Relaxed structures from a DFT study of interstitial O in amorphous Ga-Zn oxide (Ga:Zn = 1:1)

They can include metastable forms and reference structures, such as a clean host or a free molecule. Learned potentials proposed many of the starting structures, and made any amorphous part.

A periodic cell (Ga36O91Zn36, charge -2), relaxed in HSE06:
163
Lattice="12.613 0 0 0 12.613 0 0 0 12.613" pbc="T T T"
O 4.578 8.743 0.016
O 10.288 0.737 0.086
O 12.13 10.533 0.053
O 2.611 10.463 0.245
Zn 6.161 7 0.264
O 8.527 11.046 0.528
O 12.602 7.449 0.644
O 6.6 1.162 0.782
Zn 6.736 3.089 0.989
O 7 8.647 1.024
O 0.94 3.139 1.126
O 3.921 0.16 1.218
Zn 9.03 5.237 1.214
Zn 3.869 2.134 1.324
O 11.083 5.035 1.266
Zn 8.94 8.47 1.418
Zn 0.24 1.347 1.459
Zn 9.457 1.775 1.512
Ga 4.402 5.252 1.497
Ga 3.469 9.216 1.484
O 8.451 3.45 1.765
Ga 12.127 10.956 1.815
O 0.844 12.231 1.862
Ga 5.674 12.571 1.891
O 5.13 3.587 1.97
O 5.885 6.243 2.008
Ga 8.822 11.444 2.317
O 11.277 2.037 2.4
O 8.72 6.721 2.445
Ga 0.545 7.88 2.375
O 2.891 5.22 2.46
O 2.4 8.055 2.46
Zn 2.603 12.122 2.501
Ga 1.907 3.722 2.596
Ga 11.533 3.838 2.591
O 10.702 11.696 2.608
O 6.851 11.47 2.742
Zn 6.601 9.54 2.856
O 12.462 9.527 2.936
O 4.614 9.652 2.875
O 8.778 0.642 2.964
O 2.783 2.142 2.951
O 8.828 9.652 2.977
Ga 6.922 6.664 3.498
O 12.3 6.71 3.523
O 5.297 0.91 3.556
O 0.446 4.039 3.641
Zn 10.333 6.381 3.574
Zn 10.73 0.638 3.767
Zn 5.365 4.439 3.83
Zn 8.426 3.634 3.865
O 10.262 4.374 3.854
Zn 7.173 0.621 4.101
Zn 3.32 7.111 4.143
O 2.776 11.25 4.151
Ga 3.883 1.745 4.441
O 7.214 5.04 4.352
O 7.037 8.317 4.38
O 5.069 6.311 4.531
Ga 4.098 10.115 4.628
Ga 0.506 5.58 4.737
Ga 12.125 10.125 4.724
Ga 8.912 9.015 4.752
O 7.74 2.321 5.128
O 9.684 7.357 5.088
O 12.492 11.927 5.056
O 4.515 3.355 5.161
O 2.183 5.953 5.201
O 10.362 10.202 5.182
O 10.484 1.655 5.473
O 2.679 1.13 5.596
O 3.406 8.667 5.623
Zn 1.749 12.104 5.598
Zn 10.693 3.622 5.661
O 0.398 8.909 5.697
O 5.474 10.576 5.753
O 7.712 12.363 5.801
Zn 3.267 4.676 6.137
O 12.158 4.865 6.116
Zn 6.187 5.758 6.17
Ga 8.824 1.166 6.32
Zn 6.166 2.714 6.263
Zn 6.518 8.912 6.376
Zn 11.699 0.381 6.508
O 8.315 9.587 6.502
Ga 9.239 6.447 6.6
Ga 1.863 9.227 6.619
O 9.403 4.641 6.703
Ga 6.128 12.039 6.67
O 5.343 1.103 6.898
Ga 9.763 10.618 6.889
O 7.519 6.933 7.031
O 2.142 10.949 7.221
O 4.419 5.814 7.345
Zn 2.259 1.714 7.369
O 6.482 4.2 7.433
O 9.958 12.377 7.36
O 2.35 3.63 7.456
Zn 3.993 7.676 7.524
O 0.428 1.081 7.578
Ga 11.864 5.354 7.832
O 10.721 6.812 7.782
O 8.453 1.896 7.958
Zn 8.327 3.811 8.074
O 2.21 8.251 8.149
O 5.606 8.598 8.148
O 10.902 9.926 8.168
O 5.951 11.873 8.523
Ga 5.106 4.718 8.703
O 3.117 0.573 8.764
Ga 4.925 0.902 8.754
O 11.335 3.854 8.757
O 0.78 5.823 8.807
Zn 7.085 7.417 8.894
Ga 10.681 8.272 8.894
Zn 12.384 2.151 8.951
Ga 1.945 4.337 9.049
Ga 2.372 11.523 8.973
Zn 9.242 0.669 9.178
O 4.892 2.869 9.211
Zn 5.527 10.181 9.323
Ga 1.116 7.548 9.441
Zn 11.638 11.264 9.519
O 8.987 7.892 9.649
O 11.127 0.78 9.83
O 6.278 5.785 9.756
O 3.433 5.014 9.903
O 8.778 4.222 10.007
O 0.896 11.3 10.05
O 1.22 2.986 10.056
O 12.146 8.284 10.051
O 3.698 10.698 10.164
Ga 10.595 4.216 10.405
O 10.032 10.886 10.58
O 6.81 9.446 10.697
O 8.159 0.303 10.825
O 5.061 0.84 10.832
Ga 7.267 4.763 10.911
O 2.272 7.572 10.884
Zn 8.756 9.481 10.865
Ga 4.69 2.715 11.016
O 11.025 5.846 11.169
Zn 9.382 6.847 11.317
Zn 3.133 9.212 11.294
Ga 2.889 5.92 11.429
Ga 11.503 1.404 11.513
O 11.409 3.192 11.641
Ga 6.616 0.35 11.733
O 6.26 3.459 11.711
Ga 1.391 3.055 11.902
Ga 9.414 11.97 11.893
O 1.296 5.071 11.967
Zn 11.734 8.776 12.017
Zn 0.975 11.619 12.007
Zn 3.924 11.824 11.965
O 0.625 1.059 12.067
O 3.298 2.835 12.191
O 7.88 5.918 12.238
O 9.8 8.441 12.323
O 4.399 5.923 12.433
Ga 6.223 9.717 12.399
O 5.776 11.461 12.533
Ga 12.25 5.734 12.593

A periodic cell (Ga36O90Zn36), relaxed in r2SCAN:
162
Lattice="12.613 0 0 0 12.613 0 0 0 12.613" pbc="T T T"
O 10.272 0.733 0.106
O 4.523 8.737 0.062
O 12.048 10.615 0.056
O 2.582 10.503 0.228
Zn 6.141 6.942 0.402
O 12.561 7.466 0.549
O 8.633 10.947 0.625
O 6.671 1.139 0.77
Zn 6.771 3.073 0.897
O 0.878 3.137 1.12
O 6.98 8.609 1.066
O 3.939 0.166 1.22
Zn 9.081 5.225 1.155
Zn 3.858 2.131 1.284
O 11.093 5.058 1.251
Zn 0.188 1.338 1.446
Zn 8.949 8.676 1.36
Zn 9.394 1.798 1.493
Ga 3.421 9.293 1.504
Ga 4.338 5.281 1.619
O 8.403 3.502 1.827
Ga 12.052 11.01 1.829
O 5.149 3.58 1.887
O 0.815 12.242 1.912
Ga 5.695 12.58 1.884
O 5.768 6.298 2.259
Ga 0.421 7.894 2.262
O 11.221 2.05 2.372
O 8.776 6.728 2.397
Ga 8.79 11.474 2.403
O 2.795 5.185 2.482
O 2.25 8.191 2.454
Ga 1.876 3.653 2.585
Ga 11.527 3.838 2.566
Zn 2.585 12.262 2.554
O 10.667 11.714 2.741
O 6.83 11.47 2.784
O 2.782 2.077 2.93
Zn 6.566 9.528 2.899
O 12.322 9.504 2.874
O 4.59 9.676 2.888
O 8.734 0.698 2.972
O 8.773 9.65 3.05
Ga 7.182 6.703 3.402
O 5.33 1.03 3.526
Zn 10.398 6.394 3.541
O 12.337 6.696 3.507
O 0.425 3.97 3.666
Zn 5.647 4.016 3.685
Zn 10.666 0.723 3.771
Zn 8.453 3.699 3.937
O 10.26 4.4 3.854
Zn 7.155 0.689 4.121
O 2.859 11.369 4.195
O 7.022 5.152 4.449
Zn 2.405 7.764 4.368
O 6.951 8.239 4.414
Ga 3.882 1.758 4.46
Ga 4.175 10.209 4.638
Ga 0.53 5.513 4.718
Ga 12.223 10.084 4.679
Ga 8.945 8.998 4.786
O 9.597 7.275 5.04
O 7.718 2.404 5.146
O 4.559 3.419 5.116
O 12.557 11.849 5.126
O 2.188 6.043 5.191
O 10.508 9.997 5.265
O 0.818 8.877 5.376
O 10.498 1.675 5.485
O 2.654 1.226 5.621
Zn 1.783 12.169 5.639
Zn 10.712 3.629 5.677
O 3.512 8.749 5.689
O 5.562 10.587 5.76
O 7.738 12.412 5.777
Zn 3.309 4.737 6.07
O 12.165 4.868 6.12
Ga 8.864 1.163 6.345
Zn 6.166 2.68 6.341
Zn 6.498 5.609 6.335
Zn 6.548 8.901 6.41
Zn 11.735 0.354 6.51
O 8.336 9.629 6.479
Ga 9.311 6.454 6.644
O 9.343 4.628 6.66
Ga 1.952 9.313 6.715
Ga 6.186 12.044 6.693
O 5.313 1.081 6.88
Ga 9.845 10.58 6.903
O 7.604 6.976 7.108
O 4.609 5.827 7.176
O 2.118 11.018 7.284
O 9.997 12.352 7.342
Zn 2.273 1.78 7.413
O 2.439 3.705 7.429
Zn 4.056 7.649 7.538
O 0.445 1.127 7.557
O 6.548 4.101 7.556
O 10.796 6.826 7.769
Ga 11.921 5.348 7.852
O 8.477 1.851 7.993
Zn 8.431 3.761 8.136
O 2.256 8.22 8.156
O 5.627 8.612 8.166
O 10.986 9.9 8.183
O 5.986 11.888 8.546
O 11.309 3.848 8.733
Ga 5.105 4.719 8.703
O 3.109 0.613 8.791
Ga 4.924 0.898 8.76
O 0.812 5.825 8.829
Ga 10.714 8.257 8.937
Zn 12.376 2.151 8.951
Ga 1.989 4.349 9.048
Zn 7.091 7.46 8.968
Ga 2.372 11.572 9.046
Zn 9.253 0.592 9.203
O 4.84 2.86 9.202
Zn 5.525 10.195 9.34
Ga 1.155 7.543 9.481
Zn 11.665 11.257 9.547
O 9.011 7.872 9.656
O 11.143 0.752 9.824
O 6.266 5.811 9.752
O 3.481 5.094 9.859
O 1.247 2.985 10.018
O 8.785 4.218 10.042
O 12.184 8.283 10.079
O 0.903 11.286 10.103
O 3.72 10.717 10.18
Ga 10.605 4.205 10.406
O 10.047 10.845 10.58
O 6.79 9.384 10.704
O 8.191 0.204 10.844
O 5.062 0.818 10.848
Zn 8.729 9.477 10.828
Ga 7.248 4.779 10.903
O 2.312 7.571 10.916
Ga 4.671 2.69 11.011
O 11.014 5.847 11.145
Zn 9.364 6.834 11.349
Zn 3.121 9.236 11.3
Ga 11.494 1.377 11.515
Ga 2.946 5.92 11.458
O 11.465 3.182 11.625
Ga 6.633 0.31 11.719
O 6.259 3.437 11.666
Ga 1.353 3.047 11.884
O 1.321 5.068 11.941
Ga 9.456 11.895 11.948
Zn 11.708 8.852 11.98
Zn 3.937 11.841 11.977
O 0.627 1.056 12.07
Zn 0.993 11.625 12.058
O 3.274 2.845 12.179
O 7.845 5.902 12.28
O 9.792 8.448 12.298
Ga 6.171 9.651 12.41
Ga 12.264 5.73 12.54
O 4.432 5.902 12.522
O 5.803 11.426 12.552
